ScP2S4Cl (P4/mmm)

ScP2S4Cl was derived from ScSb2S4I (P4/mmm; itself a randomly generated crystal) by replacing Sb by P, then replacing I by Cl.

Method
r2SCAN: meta-GGA DFT (VASP), gave the structure
PET-MAD-S 1.6: machine-learned potential, relaxed for itself

Computing times, on virtual CPUs of a shared Intel Xeon server
Method | k-points | One run
r2SCAN (VASP) | 8×8×4 | not given
r2SCAN (GPAW) | 8×8×4 | 2.7 min on 8 CPUs
SCAN (VASP) | 8×8×4 | not given
PET-MAD-S 1.6 | n/a | under 1 s on 1 CPU
One run is the wall time to compute the 8-atom cell from scratch, at fixed geometry with those k-points, plus any analysis of its bands, orbitals and charges, which differs between methods.

A machine-learned potential finds that this structure, once disturbed, distorts and gains at least 260 meV per atom. The formation energy's elemental references include orthorhombic P and the S8 molecule. The density of states is a broadened average over interpolated bands, and can be 20% or more from the value at the Fermi level itself. The k-mesh alone can make changes of about 3% in the density of states, so its trend here is hardly resolved.

Structure
Tetragonal, P4/mmm (No. 123), with a = 4.501 Å, c = 8.831 Å
S 4i (0, 1/2, 0.320)
Sc 1d (1/2, 1/2, 1/2)
P 2g (0, 0, 0.265)
Cl 1a (0, 0, 0)

Properties
Method | Formation energy (eV/atom) | Volume per atom (Å³) | Density of states at E_F (states/eV per atom)
r2SCAN | −0.523 | 22.36 | 0.26
PET-MAD-S 1.6 | −0.564 | 23.14 | n/a

It has no band gap in r2SCAN, and the states at the Fermi level are mainly P p and S p.

Stability
At 0 K, PET-MAD-S 1.6 finds it unstable, with imaginary vibration at the zone centre (down to 224i cm⁻¹).